Relaxed point defects in Sr2Mg7 (R-3m)

Each is one defect in a periodic cell, named by the atoms that it adds and removes. Nearby atoms may have rearranged, and its site needn't be the most stable one. Unless it was free, the lattice is the bulk crystal's, which may come from another functional.

One Sr vacancy (Mg42Sr11), relaxed in r2SCAN:
53
Lattice="9.4763 5.4711 0 -9.4763 -16.4134 0 -31.5876 -40.1216 -15.1425" pbc="T T T"
Mg -34.745 -45.668 -15.141
Mg -28.493 -45.554 -15.141
Mg -31.525 -40.085 -15.14
Sr -31.582 -47.411 -14.436
Sr -28.421 -41.943 -14.436
Mg -30.036 -44.666 -12.564
Mg -25.271 -41.977 -12.564
Mg -26.824 -39.203 -12.557
Mg -23.702 -39.212 -12.554
Mg -22.11 -36.456 -12.554
Mg -23.675 -33.746 -12.554
Mg -20.5 -33.72 -12.561
Mg -18.934 -30.985 -12.557
Mg -17.381 -28.276 -12.554
Mg -22.116 -34.653 -10.052
Mg -18.924 -32.81 -10.057
Mg -18.955 -29.184 -10.061
Mg -15.787 -27.366 -10.059
Mg -15.799 -23.708 -10.061
Mg -12.641 -21.873 -10.059
Sr -25.265 -36.471 -10.037
Sr -22.109 -31.003 -9.985
Sr -18.951 -25.53 -9.985
Mg -18.949 -31 -7.572
Mg -20.53 -28.269 -7.576
Mg -17.376 -28.269 -7.571
Mg -14.222 -28.268 -7.567
Mg -15.794 -25.53 -7.576
Mg -17.369 -22.795 -7.572
Mg -14.217 -22.798 -7.571
Mg -12.64 -20.067 -7.567
Mg -11.049 -17.321 -7.571
Mg -18.965 -29.184 -5.076
Mg -15.811 -27.337 -5.088
Sr -12.638 -25.539 -5.105
Mg -15.804 -23.716 -5.076
Mg -12.627 -21.909 -5.088
Sr -9.484 -20.06 -5.105
Mg -12.647 -18.244 -5.103
Mg -9.452 -16.399 -5.091
Sr -6.316 -14.589 -5.119
Mg -11.051 -17.323 -2.653
Mg -14.212 -22.815 -2.564
Mg -12.643 -20.07 -2.647
Mg -7.892 -17.321 -2.564
Mg -9.471 -14.587 -2.564
Mg -4.75 -11.856 -2.647
Mg -7.912 -11.843 -2.564
Mg -6.329 -9.12 -2.563
Mg -1.586 -6.392 -2.563
Sr -6.188 -14.515 -0.66
Sr -3.165 -9.282 -0.66
Sr -0.145 -3.571 -0.66

One Mg vacancy (Mg41Sr12), relaxed in r2SCAN:
53
Lattice="9.4763 5.4711 0 -9.4763 -16.4134 0 -31.5876 -40.1216 -15.1425" pbc="T T T"
Mg -34.745 -45.595 -15.138
Mg -28.43 -45.59 -15.138
Mg -22.109 -34.649 -15.127
Sr -25.258 -36.467 -14.481
Sr -31.581 -47.412 -14.421
Sr -28.422 -41.942 -14.421
Mg -30.009 -44.671 -12.557
Mg -25.262 -41.952 -12.557
Mg -26.847 -39.194 -12.562
Mg -23.686 -39.192 -12.562
Mg -18.938 -31.009 -12.562
Mg -17.355 -28.273 -12.562
Mg -22.113 -36.471 -12.544
Mg -23.689 -33.741 -12.544
Mg -20.525 -33.735 -12.539
Mg -18.947 -32.823 -10.058
Mg -18.961 -29.186 -10.069
Mg -15.767 -27.348 -10.057
Mg -15.804 -23.712 -10.069
Mg -12.615 -21.865 -10.057
Sr -25.271 -36.475 -9.999
Mg -22.118 -34.655 -10.016
Sr -22.107 -30.998 -9.987
Sr -18.946 -25.531 -9.987
Mg -18.96 -31.002 -7.577
Mg -20.532 -28.264 -7.579
Mg -17.373 -28.269 -7.579
Mg -15.791 -25.533 -7.579
Mg -17.376 -22.804 -7.577
Mg -14.216 -22.795 -7.579
Mg -14.215 -28.268 -7.495
Mg -12.636 -20.061 -7.495
Mg -11.056 -17.325 -7.505
Mg -18.966 -29.181 -5.089
Mg -15.939 -27.27 -5.081
Mg -15.802 -23.719 -5.089
Mg -12.633 -22.053 -5.081
Sr -9.577 -20.004 -5.127
Mg -9.335 -16.332 -5.084
Sr -6.23 -14.539 -5.129
Sr -3.16 -9.234 -5.127
Mg -12.644 -20.066 -2.668
Mg -11.057 -17.326 -2.664
Mg -4.747 -11.859 -2.668
Mg -14.225 -22.803 -2.582
Mg -7.9 -17.339 -2.583
Mg -9.49 -14.586 -2.583
Mg -7.908 -11.86 -2.582
Mg -6.322 -9.114 -2.58
Mg -1.578 -6.389 -2.58
Sr -6.324 -14.593 -0.739
Sr -3.169 -9.121 -0.742
Sr -0.007 -3.655 -0.742
